Relaxed structures: Na(110) on TaN-ended TaN(11−21) (ε-TaN structure)

The metal film is strained to fit the substrate, and the learned potential PET-MAD placed it. DFT then relaxed the substrate's upper half and the film's two nearest planes, with the rest of the film rigid.

The strained film alone (32 Na atoms), relaxed in r2SCAN+rVV10:
32
Lattice="-6.792 5.886 0 -4.2553 -11.7721 0 0 0 31.1538" pbc="T T F"
Na -4.446 -2.837 16.538
Na -4.627 -6.433 16.642
Na -0.881 -1.819 16.728
Na -7.859 0.433 16.704
Na -8.425 -7.304 16.786
Na -8.034 -3.633 16.781
Na -5.041 -10.062 16.875
Na -4.249 0.708 16.934
Na -2.954 -4.279 19.542
Na -6.285 -1.427 19.509
Na -6.742 -8.739 19.632
Na -3.103 -7.949 19.585
Na -6.492 -5.13 19.607
Na -6.123 2.344 19.616
Na -10.117 -5.732 19.658
Na -2.67 -0.668 19.718
Na -5.157 -10.266 22.542
Na -8.553 -7.323 22.542
Na -4.943 -6.588 22.542
Na -8.338 -3.645 22.542
Na -4.728 -2.909 22.542
Na -1.117 -2.173 22.542
Na -8.124 0.034 22.542
Na -4.513 0.77 22.542
Na -6.855 -8.795 25.519
Na -3.244 -8.059 25.519
Na -10.251 -5.852 25.519
Na -6.641 -5.116 25.519
Na -3.03 -4.38 25.519
Na -6.426 -1.437 25.519
Na -2.815 -0.702 25.519
Na -6.211 2.241 25.519

The substrate's slab alone (45 N and 45 Ta atoms), relaxed in r2SCAN+rVV10:
90
Lattice="-6.792 5.886 0 -4.2553 -11.7721 0 0 0 31.1538" pbc="T T F"
N -5.984 -9.037 5.5
N -6.83 -3.151 5.5
N -7.675 2.735 5.5
Ta -6.024 -7.31 6.257
N -9.786 -4.206 6.33
N -3.84 -4.206 6.33
Ta -6.869 -1.424 6.257
Ta -0.923 -1.423 6.257
N -4.685 1.68 6.33
N -7.379 -5.824 6.574
N -8.225 0.062 6.574
N -2.278 0.062 6.574
Ta -4.994 -10.115 6.729
Ta -5.839 -4.229 6.729
Ta -6.685 1.657 6.729
Ta -9.409 -6.07 6.825
Ta -3.463 -6.07 6.825
Ta -4.309 -0.184 6.825
Ta -8.807 -3.234 7.735
Ta -2.861 -3.234 7.735
Ta -3.707 2.652 7.735
N -5.143 -5.962 8.11
N -5.989 -0.076 8.11
N -0.043 -0.076 8.11
N -6.184 -9.804 8.535
N -8.818 -7.451 8.486
N -2.871 -7.451 8.486
N -7.03 -3.917 8.535
N -3.717 -1.565 8.486
N -7.876 1.968 8.535
Ta -4.934 -7.989 8.735
Ta -7.198 -6.026 8.731
Ta -5.779 -2.103 8.735
Ta -8.044 -0.139 8.731
Ta -2.097 -0.139 8.731
Ta -6.625 3.783 8.735
Ta -10.202 -4.91 9.685
Ta -4.255 -4.91 9.685
Ta -5.101 0.976 9.685
N -6.565 -7.569 10.104
N -7.411 -1.683 10.104
N -1.464 -1.683 10.104
N -4.271 -9.15 10.471
N -8.434 -5.537 10.457
N -2.487 -5.537 10.457
N -5.117 -3.263 10.471
N -3.333 0.349 10.457
N -5.963 2.623 10.471
Ta -6.385 -9.643 10.663
Ta -8.624 -7.693 10.658
Ta -7.231 -3.757 10.663
Ta -9.47 -1.807 10.658
Ta -3.524 -1.807 10.658
Ta -8.076 2.129 10.663
Ta -5.675 -6.558 11.634
Ta -6.521 -0.672 11.634
Ta -0.575 -0.672 11.634
N -8.788 -3.29 12.105
N -2.842 -3.29 12.105
N -3.687 2.596 12.105
N -3.882 -7.19 12.362
N -6.557 -4.873 12.363
N -4.728 -1.304 12.362
N -7.402 1.013 12.363
N -1.456 1.013 12.363
N -5.574 4.582 12.362
Ta -4.093 -9.338 12.616
Ta -8.653 -5.385 12.614
Ta -2.706 -5.385 12.614
Ta -4.939 -3.452 12.616
Ta -3.552 0.501 12.614
Ta -5.785 2.434 12.616
Ta -7.022 -8.111 13.612
Ta -7.868 -2.225 13.612
Ta -1.921 -2.225 13.612
N -10.281 -5.008 13.939
N -4.335 -5.008 13.939
N -5.18 0.878 13.939
N -5.268 -8.83 14.389
Ta -4.155 -7.022 14.376
N -7.987 -6.475 14.387
Ta -6.356 -5.117 14.376
N -6.113 -2.944 14.389
Ta -5 -1.136 14.376
N -8.832 -0.588 14.387
N -2.886 -0.588 14.387
Ta -7.201 0.769 14.376
Ta -1.255 0.769 14.376
N -6.959 2.942 14.389
Ta -5.846 4.75 14.376

The strained film alone (32 Na atoms), relaxed in r2SCAN+rVV10:
32
Lattice="-6.792 5.886 0 -4.2553 -11.7721 0 0 0 31.1538" pbc="T T F"
Na -5.061 -9.358 16.809
Na -8.457 -6.415 16.809
Na -4.846 -5.68 16.809
Na -8.242 -2.737 16.809
Na -4.631 -2.001 16.809
Na -1.021 -1.265 16.809
Na -8.027 0.942 16.809
Na -4.417 1.678 16.809
Na -6.764 -7.884 19.629
Na -3.153 -7.149 19.629
Na -10.16 -4.941 19.629
Na -6.549 -4.206 19.629
Na -2.938 -3.47 19.629
Na -6.334 -0.527 19.629
Na -2.723 0.209 19.629
Na -6.119 3.152 19.629
Na -5.063 -9.355 22.57
Na -8.459 -6.412 22.57
Na -4.848 -5.676 22.57
Na -8.244 -2.733 22.57
Na -4.633 -1.998 22.57
Na -1.022 -1.262 22.57
Na -8.029 0.945 22.57
Na -4.418 1.681 22.57
Na -6.761 -7.884 25.546
Na -3.15 -7.148 25.546
Na -10.157 -4.941 25.546
Na -6.546 -4.205 25.546
Na -2.935 -3.469 25.546
Na -6.331 -0.526 25.546
Na -2.72 0.21 25.546
Na -6.116 3.153 25.546
